Relaxed point defects in BaSrSeTe (R3m)

Each is one defect in a periodic cell, named by the atoms that it adds and removes. Nearby atoms may have rearranged, and its site needn't be the most stable one. Unless it was free, the lattice is the bulk crystal's, which may come from another functional.

One Se vacancy (Ba12Se11Sr12Te12, charge +2), relaxed in r2SCAN:
47
Lattice="-9.4203 2.7194 -7.7299 -2.3551 -9.5179 -7.7299 -11.7753 1.3597 7.7299" pbc="T T T"
Ba -11.773 -6.794 -15.454
Sr -11.77 -3.787 -11.515
Se -14.096 -2.739 -9.659
Se -7.102 -6.817 -9.631
Se -9.458 -2.737 -9.631
Ba -18.885 -5.426 -7.764
Ba -11.767 -1.343 -7.73
Ba -14.3 -5.328 -7.621
Ba -9.258 -5.343 -7.596
Te -14.242 -0.062 -5.651
Te -9.439 -8.152 -5.636
Te -16.563 -4.062 -5.555
Te -11.781 -4.095 -5.636
Te -4.658 -8.173 -5.495
Te -21.252 -4.108 -5.484
Te -7.002 -4.037 -5.543
Te -9.412 0.06 -5.496
Sr -12.017 1.223 -3.81
Sr -6.812 1.222 -3.786
Sr -11.776 -6.796 -3.669
Sr -7.06 -6.801 -3.653
Sr -9.423 -2.708 -3.655
Sr -16.449 -6.813 -3.645
Sr -18.881 -2.739 -3.589
Sr -14.157 -2.743 -3.645
Sr -4.659 -2.687 -3.626
Sr -16.521 1.354 -3.645
Se -9.438 -5.446 -1.951
Se -11.741 -1.339 -1.958
Se -14.098 2.742 -1.957
Se -14.134 -5.447 -1.936
Se -16.5 -1.365 -1.929
Se -7.069 -1.315 -1.93
Se -2.334 -1.344 -1.919
Se -18.852 2.725 -1.936
Ba -7.107 -4.1 -0.075
Ba -14.097 0.02 -0.109
Ba -16.46 -4.078 -0.021
Ba -11.789 -4.12 -0.035
Ba -18.831 0.026 -0.021
Ba -4.694 0.002 -0.002
Ba -9.411 -0.201 0.111
Te -14.107 -2.609 2.07
Te -16.378 1.327 2.068
Te -11.734 1.385 2.063
Te -9.445 -2.791 2.176
Sr -11.773 -1.319 4.087

One Se vacancy (Ba12Se11Sr12Te12, charge +1, atomic moments summing to 0.2 μB), loosely relaxed in r2SCAN:
47
Lattice="-9.4203 2.7194 -7.7299 -2.3551 -9.5179 -7.7299 -11.7753 1.3597 7.7299" pbc="T T T"
Sr -11.772 -3.926 -11.44
Se -14.114 -2.721 -9.661
Se -7.076 -6.807 -9.647
Se -9.436 -2.72 -9.648
Ba -18.866 -5.43 -7.758
Ba -14.184 -5.4 -7.705
Ba -9.369 -5.407 -7.696
Ba -11.772 -1.348 -7.738
Te -9.423 -8.156 -5.607
Te -16.511 -4.075 -5.587
Te -11.777 -4.082 -5.603
Te -7.045 -4.065 -5.577
Te -14.178 -0.024 -5.61
Te -4.684 -8.164 -5.538
Te -21.225 -4.093 -5.532
Te -9.415 0.03 -5.541
Sr -11.776 -6.797 -3.659
Sr -7.064 -6.796 -3.651
Sr -9.42 -2.716 -3.651
Sr -11.899 1.291 -3.719
Sr -6.934 1.289 -3.71
Sr -16.463 -6.804 -3.646
Sr -18.855 -2.724 -3.625
Sr -14.145 -2.733 -3.649
Sr -4.688 -2.703 -3.64
Sr -16.507 1.358 -3.649
Se -14.134 -5.44 -1.932
Se -9.43 -5.442 -1.939
Se -16.493 -1.362 -1.93
Se -11.763 -1.354 -1.943
Se -2.344 -1.351 -1.925
Se -7.062 -1.34 -1.931
Se -18.846 2.721 -1.932
Se -14.122 2.732 -1.944
Ba -14.117 0.01 -0.063
Ba -14.129 -8.154 -0.007
Ba -16.474 -4.077 -0.019
Ba -11.782 -4.102 -0.03
Ba -7.087 -4.088 -0.044
Ba -9.418 -0.064 0.026
Ba -18.836 0.013 -0.02
Ba -4.7 0 -0.01
Te -14.117 -2.672 2.113
Te -9.434 -2.738 2.144
Te -16.439 1.351 2.114
Te -11.761 1.371 2.111
Sr -11.772 -1.333 4.084

One Te vacancy (Ba12Se12Sr12Te11, charge +2), relaxed in r2SCAN:
47
Lattice="-9.4203 2.7194 -7.7299 -2.3551 -9.5179 -7.7299 -11.7753 1.3597 7.7299" pbc="T T T"
Sr -11.942 -3.988 -11.222
Se -11.734 -6.776 -9.708
Se -7.112 -6.78 -9.718
Se -9.428 -2.77 -9.717
Se -14.165 -2.703 -9.621
Ba -18.73 -5.505 -7.903
Ba -14.133 -5.455 -7.708
Ba -4.71 -5.453 -7.739
Ba -9.422 -5.44 -7.739
Ba -16.509 -1.374 -7.722
Ba -11.768 -1.353 -7.714
Ba -7.077 -1.354 -7.74
Te -9.411 -8.165 -5.583
Te -4.605 -8.149 -5.6
Te -16.594 -4.089 -5.581
Te -11.78 -4.069 -5.584
Te -7.063 -4.078 -5.597
Te -14.127 0.002 -5.591
Te -9.361 0.084 -5.597
Sr -16.515 -6.792 -3.669
Sr -11.775 -6.799 -3.662
Sr -7.056 -6.788 -3.679
Sr -14.144 -2.712 -3.681
Sr -9.407 -2.718 -3.678
Sr -4.721 -2.724 -3.669
Sr -16.485 1.344 -3.682
Sr -11.755 1.372 -3.668
Sr -18.681 -2.627 -3.489
Sr -7.068 1.167 -3.492
Se -2.386 -1.379 -1.961
Se -11.772 -1.333 -1.954
Se -14.107 2.709 -1.954
Se -9.448 -5.457 -1.906
Se -14.121 -5.447 -1.908
Se -7.069 -1.399 -1.889
Se -16.447 -1.338 -1.892
Se -18.843 2.732 -1.909
Ba -11.778 -3.95 -0.173
Ba -14.121 0.003 0.013
Ba -9.433 0.005 0.022
Ba -4.701 0.003 0.014
Te -14.096 -2.807 2.136
Te -9.482 -2.807 2.147
Te -16.539 1.436 2.131
Te -11.783 1.353 2.166
Sr -11.783 -1.391 4.061
Ba -11.89 1.294 7.55

One Te vacancy (Ba12Se12Sr12Te11, charge +1, atomic moments summing to 0.2 μB), relaxed in r2SCAN:
47
Lattice="-9.4203 2.7194 -7.7299 -2.3551 -9.5179 -7.7299 -11.7753 1.3597 7.7299" pbc="T T T"
Sr -11.837 -4.047 -11.32
Se -11.756 -6.789 -9.688
Se -7.094 -6.786 -9.692
Se -9.425 -2.751 -9.691
Se -14.127 -2.721 -9.659
Ba -18.84 -5.446 -7.795
Ba -14.135 -5.444 -7.731
Ba -9.426 -5.442 -7.736
Ba -11.771 -1.357 -7.734
Te -9.413 -8.166 -5.588
Te -4.662 -8.159 -5.591
Te -16.54 -4.083 -5.591
Te -11.782 -4.072 -5.587
Te -7.066 -4.078 -5.589
Te -14.13 0 -5.588
Te -9.396 0.043 -5.59
Sr -16.497 -6.797 -3.659
Sr -11.776 -6.799 -3.665
Sr -7.06 -6.797 -3.665
Sr -14.141 -2.72 -3.664
Sr -9.417 -2.716 -3.665
Sr -4.707 -2.718 -3.656
Sr -16.491 1.351 -3.664
Sr -11.776 1.36 -3.651
Sr -18.786 -2.687 -3.596
Sr -7.067 1.289 -3.59
Se -14.131 -5.444 -1.928
Se -9.428 -5.444 -1.926
Se -16.492 -1.364 -1.93
Se -11.779 -1.375 -1.918
Se -7.064 -1.357 -1.929
Se -2.344 -1.355 -1.922
Se -18.846 2.721 -1.928
Se -14.146 2.723 -1.918
Ba -11.779 -4.076 -0.066
Ba -16.489 -4.084 -0.016
Ba -7.066 -4.08 -0.016
Ba -18.846 0 -0.017
Ba -14.137 -0.005 -0.01
Ba -9.425 -0.001 0
Ba -4.705 0.001 -0.006
Te -14.112 -2.763 2.14
Te -9.449 -2.762 2.136
Te -16.512 1.395 2.141
Te -11.781 1.354 2.145
Sr -11.779 -1.372 4.071
Ba -11.779 1.359 7.669

One Ba vacancy (Ba11Se12Sr12Te12, charge -2), relaxed in r2SCAN:
47
Lattice="-9.4203 2.7194 -7.7299 -2.3551 -9.5179 -7.7299 -11.7753 1.3597 7.7299" pbc="T T T"
Sr -11.77 -4.101 -11.412
Se -11.768 -6.796 -9.636
Se -7.039 -6.804 -9.648
Se -14.126 -2.709 -9.634
Se -9.41 -2.696 -9.648
Ba -14.139 -5.426 -7.754
Ba -9.4 -5.43 -7.76
Ba -11.708 -1.262 -7.752
Ba -18.954 -5.449 -7.736
Te -9.413 -8.15 -5.621
Te -16.497 -4.092 -5.612
Te -11.762 -4.082 -5.62
Te -7.057 -4.078 -5.619
Te -14.119 0.003 -5.601
Te -4.726 -8.142 -5.53
Te -21.17 -4.068 -5.522
Te -9.413 -0.018 -5.532
Sr -7.059 -6.805 -3.656
Sr -14.127 -2.72 -3.665
Sr -9.42 -2.712 -3.658
Sr -4.717 -2.726 -3.66
Sr -16.482 1.359 -3.666
Sr -11.736 1.382 -3.682
Sr -7.078 1.371 -3.682
Sr -16.422 -6.827 -3.583
Sr -11.821 -6.828 -3.6
Sr -18.83 -2.716 -3.646
Se -14.121 -5.318 -2.038
Se -2.457 -1.42 -2.037
Se -18.728 2.664 -2.038
Se -9.432 -5.448 -1.928
Se -16.482 -1.361 -1.912
Se -11.78 -1.365 -1.908
Se -7.052 -1.363 -1.903
Se -14.136 2.716 -1.907
Ba -16.417 -4.163 -0.011
Ba -11.838 -4.178 -0.008
Ba -7.072 -4.084 -0.016
Ba -14.134 -0.003 -0.023
Ba -9.411 -0.018 -0.024
Ba -4.588 0.005 -0.022
Ba -18.877 0.097 -0.011
Te -14.11 -2.711 2.147
Te -9.44 -2.727 2.12
Te -16.468 1.369 2.146
Te -11.77 1.358 2.122
Sr -11.765 -1.296 4.149

One Ba vacancy (Ba11Se12Sr12Te12, charge -1, atomic moments summing to 0.6 μB), relaxed in r2SCAN:
47
Lattice="-9.4203 2.7194 -7.7299 -2.3551 -9.5179 -7.7299 -11.7753 1.3597 7.7299" pbc="T T T"
Sr -11.764 -4.082 -11.378
Se -11.772 -6.8 -9.64
Se -7.037 -6.799 -9.647
Se -14.134 -2.719 -9.646
Se -9.406 -2.7 -9.648
Ba -9.408 -5.434 -7.765
Ba -11.729 -1.266 -7.78
Ba -18.947 -5.457 -7.748
Ba -14.136 -5.424 -7.745
Te -9.395 -8.151 -5.618
Te -16.509 -4.093 -5.61
Te -11.75 -4.059 -5.613
Te -7.061 -4.077 -5.615
Te -14.11 0.012 -5.601
Te -4.695 -8.156 -5.547
Te -21.198 -4.086 -5.531
Te -9.41 0.016 -5.544
Sr -14.129 -2.712 -3.668
Sr -4.713 -2.725 -3.658
Sr -16.476 1.355 -3.667
Sr -16.422 -6.83 -3.586
Sr -11.823 -6.83 -3.595
Sr -7.072 -6.812 -3.631
Sr -18.824 -2.716 -3.635
Sr -9.428 -2.728 -3.625
Sr -11.763 1.371 -3.635
Sr -7.052 1.367 -3.642
Se -14.122 -5.314 -2.047
Se -2.455 -1.42 -2.036
Se -18.727 2.661 -2.044
Se -9.427 -5.446 -1.929
Se -16.481 -1.361 -1.919
Se -11.774 -1.362 -1.912
Se -7.065 -1.367 -1.915
Se -14.133 2.719 -1.906
Ba -11.845 -4.168 -0.021
Ba -16.407 -4.146 -0.038
Ba -7.067 -4.082 -0.011
Ba -14.135 -0.004 -0.016
Ba -9.409 -0.015 -0.014
Ba -4.602 -0.005 -0.046
Ba -18.853 0.094 -0.042
Te -14.115 -2.72 2.146
Te -9.448 -2.739 2.12
Te -16.477 1.369 2.145
Te -11.766 1.363 2.122
Sr -11.769 -1.294 4.145

One Sr vacancy (Ba12Se12Sr11Te12, charge -2), relaxed in r2SCAN:
47
Lattice="-9.4203 2.7194 -7.7299 -2.3551 -9.5179 -7.7299 -11.7753 1.3597 7.7299" pbc="T T T"
Sr -11.766 -4.081 -11.38
Se -11.774 -6.804 -9.658
Se -7.09 -6.792 -9.666
Se -9.423 -2.751 -9.666
Se -14.1 -2.719 -9.673
Ba -18.897 -5.417 -7.867
Ba -14.105 -5.452 -7.685
Ba -9.467 -5.47 -7.668
Ba -4.753 -5.43 -7.718
Ba -7.074 -1.41 -7.719
Ba -16.425 -1.331 -7.729
Ba -11.756 -1.348 -7.748
Te -9.365 -8.198 -5.627
Te -4.679 -8.176 -5.583
Te -21.196 -4.087 -5.609
Te -16.518 -4.083 -5.616
Te -11.779 -4.016 -5.624
Te -14.102 0.007 -5.55
Te -9.414 0.029 -5.581
Te -7.08 -4.095 -5.535
Sr -16.427 -6.783 -3.675
Sr -14.123 -2.782 -3.657
Sr -18.855 -2.733 -3.655
Sr -4.691 -2.714 -3.658
Sr -16.53 1.389 -3.658
Sr -7.112 -6.815 -3.636
Sr -9.451 -2.761 -3.637
Sr -11.764 1.361 -3.638
Sr -7.057 1.36 -3.65
Se -16.514 -1.382 -1.953
Se -2.331 -1.351 -1.962
Se -11.773 -1.363 -1.93
Se -7.045 -1.342 -1.942
Se -14.129 2.714 -1.929
Se -14.302 -5.352 -1.846
Se -9.25 -5.346 -1.833
Se -18.845 2.52 -1.847
Ba -14.065 -8.127 -0.135
Ba -11.779 -4.149 -0.139
Ba -14.152 -0.018 -0.034
Ba -9.415 0.02 0.044
Ba -4.687 0.001 -0.019
Te -9.435 -2.753 2.112
Te -14.112 -2.738 2.135
Te -11.824 1.324 2.087
Te -16.486 1.374 2.137
Sr -11.727 -1.328 4.055

One Sr vacancy (Ba12Se12Sr11Te12, charge -1, atomic moments summing to 0.6 μB), relaxed in r2SCAN:
47
Lattice="-9.4203 2.7194 -7.7299 -2.3551 -9.5179 -7.7299 -11.7753 1.3597 7.7299" pbc="T T T"
Sr -11.766 -4.083 -11.391
Se -11.772 -6.803 -9.651
Se -7.092 -6.792 -9.666
Se -9.425 -2.755 -9.664
Se -14.088 -2.717 -9.665
Ba -18.9 -5.411 -7.862
Ba -11.744 -1.337 -7.783
Ba -14.137 -5.452 -7.726
Ba -9.438 -5.456 -7.719
Ba -4.752 -5.428 -7.712
Ba -7.071 -1.409 -7.713
Ba -16.434 -1.334 -7.732
Te -9.382 -8.192 -5.597
Te -4.698 -8.176 -5.586
Te -21.202 -4.091 -5.608
Te -16.508 -4.081 -5.617
Te -11.786 -4.041 -5.596
Te -14.099 0.008 -5.554
Te -9.427 0.008 -5.585
Te -7.089 -4.1 -5.538
Sr -16.438 -6.767 -3.668
Sr -18.853 -2.732 -3.664
Sr -4.694 -2.716 -3.666
Sr -7.059 1.359 -3.661
Sr -7.091 -6.795 -3.608
Sr -14.158 -2.78 -3.624
Sr -9.423 -2.753 -3.607
Sr -16.545 1.359 -3.627
Sr -11.759 1.364 -3.632
Se -2.34 -1.358 -1.957
Se -16.513 -1.381 -1.939
Se -11.78 -1.366 -1.936
Se -7.037 -1.333 -1.934
Se -14.136 2.71 -1.936
Se -14.303 -5.352 -1.849
Se -9.254 -5.348 -1.844
Se -18.845 2.52 -1.848
Ba -14.062 -8.126 -0.139
Ba -11.775 -4.153 -0.132
Ba -4.67 0.009 -0.052
Ba -14.152 -0.016 -0.04
Ba -9.425 -0.005 0.009
Te -14.103 -2.723 2.135
Te -9.43 -2.746 2.114
Te -11.798 1.341 2.107
Te -16.474 1.375 2.135
Sr -11.717 -1.342 4.064

One interstitial Se atom (Ba12Se13Sr12Te12, charge -2), relaxed in r2SCAN:
49
Lattice="-9.4203 2.7194 -7.7299 -2.3551 -9.5179 -7.7299 -11.7753 1.3597 7.7299" pbc="T T T"
Sr -11.776 -4.129 -11.38
Se -14.137 -3.186 -9.799
Se -7.066 -6.762 -9.667
Se -9.389 -2.738 -9.665
Se -11.759 -6.792 -9.637
Ba -14.137 -5.477 -7.723
Ba -9.447 -5.454 -7.749
Ba -4.714 -5.468 -7.728
Ba -18.813 -5.407 -7.74
Ba -11.76 -1.389 -7.735
Ba -7.092 -1.349 -7.728
Te -9.462 -8.166 -5.565
Te -4.688 -8.192 -5.621
Te -16.472 -4.068 -5.557
Te -11.799 -4.113 -5.566
Te -7.114 -4.107 -5.608
Te -21.141 -4.049 -5.579
Te -9.439 0.038 -5.621
Te -14.125 0.001 -5.249
Sr -4.707 -2.717 -3.827
Sr -7.06 -6.868 -3.658
Sr -9.478 -2.682 -3.66
Sr -7.109 1.384 -3.651
Sr -16.441 -6.772 -3.638
Sr -11.791 -6.807 -3.635
Sr -18.828 -2.712 -3.625
Sr -14.128 -2.717 -3.597
Sr -16.483 1.357 -3.596
Sr -11.759 1.37 -3.604
Se -7.473 -1.136 -2.073
Se -1.94 -1.12 -2.053
Se -9.447 -5.456 -1.955
Se -14.097 -5.385 -1.898
Se -16.534 -1.389 -1.852
Se -11.802 -1.376 -1.871
Se -18.778 2.724 -1.898
Se -14.16 2.703 -1.869
Se -4.709 -2.721 -1.04
Ba -14.064 -8.117 -0.003
Ba -11.735 -4.071 -0.012
Ba -7.085 -4.091 -0.012
Ba -14.143 -0.008 -0.019
Ba -9.457 0.01 0.007
Ba -4.723 0.026 -0.009
Te -14.088 -2.744 2.119
Te -16.487 1.412 2.119
Te -11.782 1.353 2.126
Te -9.407 -2.716 2.173
Sr -11.73 -1.334 4.093

One interstitial Se atom (Ba12Se13Sr12Te12, charge -1, atomic moments summing to 0.6 μB), loosely relaxed in r2SCAN:
49
Lattice="-9.4203 2.7194 -7.7299 -2.3551 -9.5179 -7.7299 -11.7753 1.3597 7.7299" pbc="T T T"
Sr -11.718 -4.146 -11.415
Se -14.001 -3.2 -9.701
Se -11.766 -6.781 -9.634
Se -7.07 -6.804 -9.637
Se -9.417 -2.725 -9.639
Ba -18.806 -5.381 -7.795
Ba -9.428 -5.453 -7.73
Ba -4.719 -5.481 -7.745
Ba -11.832 -1.346 -7.744
Ba -14.113 -5.518 -7.64
Ba -16.702 -1.435 -7.494
Te -9.39 -8.163 -5.569
Te -4.72 -8.195 -5.632
Te -7.059 -4.067 -5.599
Te -21.12 -4.031 -5.613
Te -9.436 0.033 -5.617
Te -16.479 -4.117 -5.495
Te -11.754 -4.066 -5.549
Te -14.137 0.002 -5.36
Sr -4.589 -2.564 -4.038
Sr -7.098 1.435 -3.66
Sr -16.462 -6.781 -3.596
Sr -11.753 -6.788 -3.647
Sr -7.017 -6.813 -3.647
Sr -18.843 -2.719 -3.578
Sr -14.105 -2.713 -3.598
Sr -9.393 -2.648 -3.63
Sr -16.474 1.384 -3.596
Sr -11.752 1.385 -3.62
Se -9.41 -5.417 -1.95
Se -2.124 -1.199 -1.98
Se -7.347 -1.045 -1.974
Se -14.09 -5.404 -1.907
Se -16.503 -1.369 -1.869
Se -11.765 -1.345 -1.89
Se -18.802 2.749 -1.905
Se -14.12 2.732 -1.888
Se -5.045 -3.163 -1.359
Ba -4.734 -0.177 -0.079
Ba -14.086 -8.12 0
Ba -11.738 -4.055 -0.046
Ba -18.871 0.026 -0.021
Ba -14.116 0.016 -0.046
Ba -9.451 0.046 0.049
Te -14.058 -2.754 2.087
Te -16.48 1.511 2.058
Te -11.796 1.336 2.203
Te -9.483 -2.666 2.254
Sr -11.778 -1.335 4.145

One interstitial Te atom (Ba12Se12Sr12Te13, charge -2), loosely relaxed in r2SCAN:
49
Lattice="-9.4203 2.7194 -7.7299 -2.3551 -9.5179 -7.7299 -11.7753 1.3597 7.7299" pbc="T T T"
Sr -11.768 -4.135 -11.368
Se -14.131 -3.293 -9.776
Se -7.069 -6.758 -9.664
Se -9.388 -2.744 -9.66
Se -11.762 -6.793 -9.63
Ba -9.471 -5.47 -7.758
Ba -18.806 -5.397 -7.756
Ba -14.142 -5.515 -7.69
Ba -23.452 -5.379 -7.695
Ba -16.593 -1.425 -7.663
Ba -11.688 -1.433 -7.676
Te -7.151 -4.133 -5.657
Te -4.669 -8.174 -5.61
Te -21.117 -4.033 -5.57
Te -9.411 0.048 -5.611
Te -9.476 -8.155 -5.539
Te -16.475 -4.096 -5.525
Te -11.803 -4.132 -5.542
Te -14.119 0.002 -5.271
Sr -4.711 -2.717 -4.118
Sr -9.474 -2.676 -3.65
Sr -7.052 -6.868 -3.647
Sr -16.439 -6.783 -3.613
Sr -11.814 -6.82 -3.62
Sr -18.826 -2.71 -3.609
Sr -14.127 -2.711 -3.595
Sr -16.474 1.358 -3.596
Sr -11.75 1.376 -3.6
Sr -7.11 1.396 -3.639
Se -7.559 -1.075 -2.052
Se -9.448 -5.457 -1.96
Se -1.862 -1.074 -2.006
Se -14.089 -5.376 -1.892
Se -16.527 -1.384 -1.851
Se -11.81 -1.374 -1.878
Se -18.764 2.725 -1.893
Se -14.163 2.697 -1.876
Te -4.728 -2.73 -1.203
Ba -16.482 -4.116 -0.021
Ba -11.721 -4.069 -0.029
Ba -18.87 0.021 -0.02
Ba -14.13 0 -0.041
Ba -9.486 0.025 0.038
Ba -4.725 0.113 0.051
Te -14.049 -2.768 2.084
Te -16.486 1.459 2.084
Te -9.426 -2.702 2.204
Te -11.809 1.334 2.152
Sr -11.739 -1.329 4.12

One interstitial Te atom (Ba12Se12Sr12Te13, charge -1, atomic moments summing to 0.6 μB), relaxed in r2SCAN:
49
Lattice="-9.4203 2.7194 -7.7299 -2.3551 -9.5179 -7.7299 -11.7753 1.3597 7.7299" pbc="T T T"
Sr -11.684 -4.184 -11.428
Se -13.897 -3.319 -9.676
Se -11.744 -6.785 -9.619
Se -7.076 -6.797 -9.63
Se -9.425 -2.73 -9.627
Ba -18.786 -5.376 -7.836
Ba -11.934 -1.365 -7.794
Ba -23.516 -5.418 -7.726
Ba -9.424 -5.442 -7.707
Ba -14.091 -5.551 -7.607
Ba -16.804 -1.531 -7.233
Te -21.089 -4.019 -5.659
Te -9.461 0.009 -5.651
Te -4.722 -8.2 -5.649
Te -6.994 -4.034 -5.635
Te -9.371 -8.133 -5.524
Te -11.73 -4.052 -5.524
Te -16.461 -4.214 -5.417
Te -14.148 -0.01 -5.383
Sr -4.367 -2.513 -4.245
Sr -7.11 1.487 -3.698
Sr -11.75 -6.783 -3.637
Sr -6.942 -6.74 -3.611
Sr -14.085 -2.72 -3.586
Sr -9.312 -2.641 -3.61
Sr -16.466 1.399 -3.587
Sr -11.731 1.386 -3.633
Sr -16.482 -6.818 -3.544
Sr -18.858 -2.729 -3.547
Se -2.177 -1.257 -1.959
Se -14.082 -5.423 -1.903
Se -9.372 -5.409 -1.937
Se -16.493 -1.366 -1.876
Se -11.752 -1.332 -1.902
Se -7.46 -0.868 -1.948
Se -14.098 2.727 -1.902
Se -18.803 2.757 -1.904
Te -5.435 -3.153 -1.59
Ba -11.695 -4.059 -0.102
Ba -4.792 -0.14 -0.068
Ba -14.098 0.018 -0.079
Ba -16.474 -4.129 -0.025
Ba -18.875 0.036 -0.029
Ba -9.491 0.084 0.123
Te -13.957 -2.819 2.022
Te -16.48 1.567 2.016
Te -9.527 -2.634 2.315
Te -11.838 1.322 2.253
Sr -11.79 -1.347 4.185

One interstitial Ba atom (Ba13Se12Sr12Te12, charge +2), loosely relaxed in r2SCAN:
49
Lattice="-9.4203 2.7194 -7.7299 -2.3551 -9.5179 -7.7299 -11.7753 1.3597 7.7299" pbc="T T T"
Sr -11.771 -4.176 -11.349
Se -11.816 -6.823 -9.656
Se -14.15 -2.764 -9.664
Se -7.096 -6.759 -9.635
Se -9.404 -2.766 -9.635
Ba -18.82 -5.37 -7.794
Ba -14.138 -5.418 -7.786
Ba -9.49 -5.479 -7.744
Ba -23.487 -5.401 -7.693
Ba -4.747 -5.423 -7.731
Ba -11.773 -1.416 -7.698
Ba -7.072 -1.401 -7.735
Te -9.463 -8.166 -5.585
Te -4.706 -8.136 -5.607
Te -21.163 -4.06 -5.582
Te -11.803 -4.107 -5.588
Te -7.152 -4.131 -5.624
Te -16.475 -4.017 -5.625
Te -14.118 0.007 -5.602
Te -9.398 -0.01 -5.61
Sr -7.089 -6.85 -3.684
Sr -18.854 -2.727 -3.654
Sr -14.102 -2.698 -3.696
Sr -9.476 -2.714 -3.685
Sr -16.452 1.374 -3.696
Sr -11.742 1.378 -3.731
Sr -11.702 -6.753 -3.598
Sr -7.146 1.411 -3.619
Sr -16.477 -6.347 -3.504
Sr -5.12 -2.954 -3.522
Se -16.504 -1.371 -1.968
Se -11.762 -1.358 -1.974
Se -14.122 2.73 -1.972
Se -14.106 -5.374 -1.9
Se -9.375 -5.414 -1.949
Se -7.115 -1.355 -1.933
Se -18.774 2.711 -1.902
Se -2.349 -1.354 -1.657
Ba -14.128 0.001 -0.388
Ba -11.704 -4.097 -0.065
Ba -9.405 -0.019 -0.058
Ba -7.045 -4.07 -0.012
Ba -4.758 0.032 0.034
Te -14.093 -2.944 2.099
Te -9.358 -2.743 2.101
Te -16.662 1.5 2.097
Te -11.597 1.46 2.118
Ba -14.148 -0.012 3.125
Sr -11.377 -1.58 4.222

One interstitial Sr atom (Ba12Se12Sr13Te12, charge +2), relaxed in r2SCAN:
49
Lattice="-9.4203 2.7194 -7.7299 -2.3551 -9.5179 -7.7299 -11.7753 1.3597 7.7299" pbc="T T T"
Sr -11.774 -4.156 -11.354
Se -11.81 -6.819 -9.656
Se -14.149 -2.767 -9.651
Se -7.094 -6.756 -9.631
Se -9.399 -2.765 -9.63
Ba -18.816 -5.391 -7.773
Ba -14.147 -5.434 -7.773
Ba -9.476 -5.471 -7.741
Ba -23.509 -5.414 -7.721
Ba -4.738 -5.41 -7.72
Ba -11.768 -1.401 -7.72
Ba -7.056 -1.4 -7.723
Te -9.457 -8.168 -5.594
Te -4.705 -8.136 -5.617
Te -21.178 -4.069 -5.592
Te -11.8 -4.102 -5.596
Te -7.142 -4.124 -5.613
Te -16.478 -4.023 -5.619
Te -14.112 0.011 -5.607
Te -9.399 -0.008 -5.62
Sr -7.087 -6.842 -3.678
Sr -18.857 -2.729 -3.655
Sr -14.104 -2.706 -3.702
Sr -9.469 -2.718 -3.678
Sr -16.46 1.375 -3.702
Sr -11.735 1.383 -3.732
Sr -11.713 -6.761 -3.605
Sr -7.132 1.399 -3.625
Sr -16.477 -6.372 -3.496
Sr -5.087 -2.934 -3.512
Se -16.503 -1.37 -1.973
Se -11.762 -1.36 -1.98
Se -14.124 2.73 -1.978
Se -14.106 -5.372 -1.89
Se -9.394 -5.425 -1.938
Se -7.118 -1.352 -1.92
Se -18.771 2.709 -1.891
Se -2.359 -1.359 -1.821
Ba -14.125 0.003 -0.391
Ba -11.72 -4.083 -0.045
Ba -7.061 -4.078 -0.007
Ba -9.425 -0.019 -0.042
Ba -4.742 0.028 0.011
Te -14.103 -2.84 2.145
Te -9.366 -2.744 2.111
Te -16.58 1.438 2.142
Te -11.671 1.419 2.159
Sr -14.132 -0.003 3.083
Sr -11.398 -1.569 4.232

Se in place of one Ba atom (Ba11Se13Sr12Te12, charge +2), relaxed in r2SCAN:
48
Lattice="-9.4203 2.7194 -7.7299 -2.3551 -9.5179 -7.7299 -11.7753 1.3597 7.7299" pbc="T T T"
Se -11.758 -6.774 -14.835
Sr -11.778 -4.015 -11.295
Se -11.776 -6.802 -9.726
Se -7.093 -6.766 -9.69
Se -14.173 -2.767 -9.707
Se -9.405 -2.758 -9.689
Ba -18.826 -5.529 -7.806
Ba -11.828 -1.353 -7.845
Ba -14.123 -5.432 -7.709
Ba -9.429 -5.441 -7.736
Ba -16.494 -1.368 -7.687
Te -4.378 -8.353 -5.873
Te -21.523 -4.266 -5.86
Te -9.425 0.398 -5.885
Te -9.347 -8.153 -5.59
Te -16.562 -4.109 -5.574
Te -7.078 -4.082 -5.592
Te -11.738 -4.021 -5.586
Te -14.093 0.018 -5.601
Sr -14.123 -2.726 -3.677
Sr -4.713 -2.722 -3.671
Sr -16.486 1.368 -3.678
Sr -16.439 -6.84 -3.577
Sr -11.835 -6.837 -3.573
Sr -11.825 1.33 -3.573
Sr -7.012 1.323 -3.57
Sr -7.199 -6.723 -3.549
Sr -9.424 -2.876 -3.545
Sr -18.705 -2.641 -3.543
Se -7.128 -1.374 -1.978
Se -11.726 -1.337 -1.978
Se -14.085 2.752 -1.978
Se -9.447 -5.459 -1.871
Se -14.138 -5.418 -1.895
Se -2.403 -1.39 -1.925
Se -16.43 -1.333 -1.932
Se -18.811 2.695 -1.908
Ba -16.456 -4.037 -0.081
Ba -11.84 -4.024 -0.075
Ba -4.73 -0.052 -0.116
Ba -18.787 0.005 -0.086
Ba -14.109 0.01 0.02
Ba -9.41 0.001 0.022
Te -11.756 1.368 2.144
Te -9.479 -2.771 2.152
Te -14.127 -2.745 2.16
Te -16.506 1.369 2.156
Sr -11.781 -1.299 4.153
